Relaxed crystal structures

AlSbI6 (C2/c), relaxed in r2SCAN+rVV10:
{"group": "C2/c", "cell": {"a": 13.732, "b": 15.365, "c": 7.137, "beta": 108.45}, "sites": [["Sb", "4e", 0, 0.0705, 0.25], ["Al", "4e", 0, 0.3272, 0.25], ["I", "8f", 0.1406, 0.0632, 0.6719], ["I", "8f", 0.1227, 0.2207, 0.1439], ["I", "8f", 0.1079, 0.4061, 0.549]]}

SbSiI7 (P63), relaxed in r2SCAN+rVV10:
{"group": "P6_3", "cell": {"a": 11.074, "c": 7.281}, "sites": [["Sb", "2a", 0, 0, 0.025], ["Si", "2b", "2/3", "1/3", 0.3937], ["I", "6c", 0.0632, 0.2434, 0.2808], ["I", "6c", 0.6208, 0.1062, 0.2835], ["I", "2b", "2/3", "1/3", 0.7311]]}

SbSiI7 (P-3), relaxed in r2SCAN+rVV10:
{"group": "P-3", "cell": {"a": 11.083, "c": 7.26}, "sites": [["Sb", "1a", 0, 0, 0], ["Sb", "1b", 0, 0, 0.5], ["Si", "2d", "2/3", "1/3", 0.3588], ["I", "6g", 0.0635, 0.2436, 0.2498], ["I", "6g", 0.6214, 0.1067, 0.2475], ["I", "2d", "2/3", "1/3", 0.6969]]}

SbSiI6Cl (P-3), relaxed in r2SCAN+rVV10:
{"group": "P-3", "cell": {"a": 10.932, "c": 7.311}, "sites": [["Sb", "1a", 0, 0, 0], ["Sb", "1b", 0, 0, 0.5], ["Si", "2d", "2/3", "1/3", 0.355], ["I", "6g", 0.0659, 0.2469, 0.2498], ["I", "6g", 0.6217, 0.1037, 0.2481], ["Cl", "2d", "2/3", "1/3", 0.6356]]}

Ca2SbTeI5 (C2/m), relaxed in r2SCAN+rVV10:
{"group": "I2/m", "cell": {"a": 13.976, "b": 4.383, "c": 23.031, "beta": 90.12}, "sites": [["Sb", "4i", 0.2544, 0, 0.3236], ["Te", "4i", 0.1242, 0, 0.2239], ["Ca", "4i", 0.7504, 0, 0.9964], ["Ca", "4i", 0.248, 0, 0.6655], ["I", "4i", 0.6188, 0, 0.8863], ["I", "4i", 0.3816, 0, 0.4433], ["I", "4i", 0.1221, 0, 0.5539], ["I", "4i", 0.8767, 0, 0.1102], ["I", "4i", 0.6211, 0, 0.2237]]}

Sr2SbTeI5 (C2/m), relaxed in r2SCAN+rVV10:
{"group": "I2/m", "cell": {"a": 14.12, "b": 4.53, "c": 23.929, "beta": 89.18}, "sites": [["Sb", "4i", 0.2533, 0, 0.3204], ["Te", "4i", 0.1284, 0, 0.2245], ["Sr", "4i", 0.7484, 0, 0.991], ["Sr", "4i", 0.2428, 0, 0.6641], ["I", "4i", 0.6179, 0, 0.8784], ["I", "4i", 0.3836, 0, 0.4348], ["I", "4i", 0.1152, 0, 0.5518], ["I", "4i", 0.8756, 0, 0.1056], ["I", "4i", 0.6153, 0, 0.2283]]}

Ca2SbSI5 (C2/m), relaxed in r2SCAN+rVV10:
{"group": "I2/m", "cell": {"a": 13.913, "b": 4.305, "c": 22.813, "beta": 88.36}, "sites": [["Sb", "4i", 0.257, 0, 0.3167], ["S", "4i", 0.1488, 0, 0.2296], ["Ca", "4i", 0.7513, 0, 0.9941], ["Ca", "4i", 0.2431, 0, 0.6658], ["I", "4i", 0.6223, 0, 0.8808], ["I", "4i", 0.3838, 0, 0.4388], ["I", "4i", 0.1184, 0, 0.5534], ["I", "4i", 0.8733, 0, 0.1072], ["I", "4i", 0.6161, 0, 0.2285]]}

Ca2SbSeI5 (C2/m), relaxed in r2SCAN+rVV10:
{"group": "I2/m", "cell": {"a": 13.915, "b": 4.329, "c": 22.863, "beta": 89.27}, "sites": [["Sb", "4i", 0.2556, 0, 0.3193], ["Se", "4i", 0.1379, 0, 0.2268], ["Ca", "4i", 0.7513, 0, 0.9949], ["Ca", "4i", 0.2451, 0, 0.6657], ["I", "4i", 0.6206, 0, 0.8828], ["I", "4i", 0.3831, 0, 0.44], ["I", "4i", 0.12, 0, 0.5532], ["I", "4i", 0.8752, 0, 0.1086], ["I", "4i", 0.6176, 0, 0.2263]]}

LiAlSbI7 (P21), relaxed in r2SCAN+rVV10:
{"group": "P2_1", "cell": {"a": 11.073, "b": 7.224, "c": 11.246, "beta": 119.88}, "sites": [["Sb", "2a", -0.0073, 0.03, 0.0099], ["Al", "2a", 0.3353, 0.4421, 0.6686], ["Li", "2a", 0.1474, 0.0515, 0.4421], ["I", "2a", 0.2417, 0.2978, 0.0516], ["I", "2a", 0.809, 0.309, 0.7581], ["I", "2a", 0.9358, 0.2761, 0.1817], ["I", "2a", 0.0962, 0.3036, 0.6159], ["I", "2a", 0.5166, 0.3296, 0.8999], ["I", "2a", 0.3693, 0.3075, 0.4769], ["I", "2a", 0.3337, 0.7965, 0.666]]}
